Relaxed structures: Si0.34375Ge0.65625/Ge on Si0.25Ge0.75(110)

Each layer is strained to the substrate's lattice, and an alloy is one quasirandom cell.

A superlattice of the two layers (Ge106Si22), relaxed in r2SCAN:
128
Lattice="7.9139 0 0 0 11.192 0 0 0 31.7734" pbc="T T T"
Ge 3.966 0.005 0.992
Ge 5.932 4.23 1.007
Si 1.982 4.258 0.984
Si 0.018 5.579 0.999
Si 3.939 5.6 1.007
Ge 1.981 9.791 0.981
Ge 5.931 9.757 1.012
Ge 7.902 11.184 0.976
Ge 7.886 1.435 2.932
Ge 1.97 2.845 2.922
Si 3.982 6.988 2.918
Ge 2.004 8.356 2.948
Ge 3.983 1.446 2.961
Si 5.941 2.825 2.951
Ge 7.888 6.965 2.967
Si 5.912 8.35 2.95
Ge 7.899 -0.001 4.904
Ge 1.954 4.246 4.92
Ge 5.96 4.183 4.926
Ge 3.974 5.616 4.886
Ge 5.93 9.732 4.922
Ge 1.984 9.796 4.916
Ge 3.973 0.023 4.954
Si 7.896 5.61 4.956
Si 3.985 1.437 6.89
Ge 7.885 1.431 6.885
Ge 2.007 2.821 6.908
Si 5.909 2.8 6.889
Ge 3.984 6.989 6.905
Si 7.886 6.966 6.89
Si 5.964 8.348 6.89
Ge 1.947 8.356 6.882
Ge 3.975 0.018 8.819
Ge 5.931 4.209 8.84
Si 1.981 4.263 8.834
Si 0.009 5.588 8.814
Ge 5.935 9.739 8.84
Ge 1.98 9.799 8.843
Ge 7.896 11.186 8.849
Si 3.945 5.595 8.86
Ge 3.984 1.445 10.808
Ge 7.884 1.438 10.803
Si 5.941 2.828 10.805
Ge 1.969 2.852 10.776
Si 3.984 6.981 10.769
Ge 7.887 6.961 10.799
Si 5.91 8.346 10.793
Ge 2.007 8.356 10.807
Ge 3.976 5.619 12.742
Ge 3.976 0.019 12.799
Ge 1.955 4.248 12.779
Ge 5.959 4.183 12.783
Si 7.895 5.612 12.797
Ge 5.929 9.733 12.759
Ge 1.985 9.799 12.777
Ge 7.896 11.183 12.764
Si 3.988 1.42 14.743
Ge 7.884 1.412 14.748
Ge 2.005 2.781 14.734
Si 5.912 2.784 14.739
Ge 3.988 7.017 14.741
Si 7.883 6.992 14.712
Ge 1.946 8.366 14.746
Si 5.966 8.371 14.737
Ge 3.967 0.015 16.686
Ge 7.907 0.004 16.736
Ge 1.976 4.196 16.721
Ge 5.936 4.167 16.697
Ge 3.965 5.594 16.724
Ge 7.904 5.609 16.678
Ge 1.977 9.793 16.722
Ge 5.94 9.765 16.691
Ge 3.959 1.385 18.714
Ge 7.912 1.39 18.74
Ge 1.978 2.803 18.727
Ge 5.936 2.802 18.723
Ge 3.96 6.984 18.73
Ge 7.913 6.985 18.706
Ge 1.981 8.4 18.726
Ge 5.934 8.399 18.718
Ge 0.001 0.002 20.742
Ge 3.957 0.003 20.728
Ge 1.98 4.188 20.736
Ge 5.935 4.191 20.73
Ge 0.001 5.601 20.723
Ge 3.957 5.6 20.739
Ge 1.979 9.782 20.737
Ge 5.936 9.785 20.73
Ge 0 1.392 22.746
Ge 3.958 1.392 22.737
Ge 1.979 2.803 22.746
Ge 5.936 2.804 22.739
Ge 0 6.985 22.737
Ge 3.957 6.986 22.748
Ge 1.979 8.396 22.743
Ge 5.936 8.397 22.74
Ge 0 0.002 24.75
Ge 3.958 0.003 24.746
Ge 1.979 9.786 24.748
Ge 5.936 9.784 24.75
Ge 1.979 4.19 24.756
Ge 5.935 4.189 24.751
Ge 0 5.601 24.753
Ge 3.958 5.601 24.759
Ge 0 1.387 26.756
Ge 3.958 1.386 26.756
Ge 1.979 2.796 26.761
Ge 5.936 2.799 26.757
Ge 0 6.991 26.763
Ge 3.958 6.992 26.766
Ge 1.978 8.401 26.755
Ge 5.936 8.404 26.765
Ge 0.004 0.01 28.771
Ge 3.953 0.007 28.772
Ge 1.978 4.185 28.767
Ge 5.936 4.191 28.761
Ge 0.003 5.6 28.772
Ge 3.955 5.597 28.771
Ge 1.977 9.78 28.766
Ge 5.937 9.785 28.783
Ge 0.003 1.411 30.771
Ge 3.954 1.409 30.773
Ge 1.981 2.843 30.808
Ge 5.934 2.819 30.777
Ge 0.003 6.959 30.805
Ge 3.953 6.958 30.799
Ge 1.98 8.384 30.767
Ge 5.934 8.372 30.78
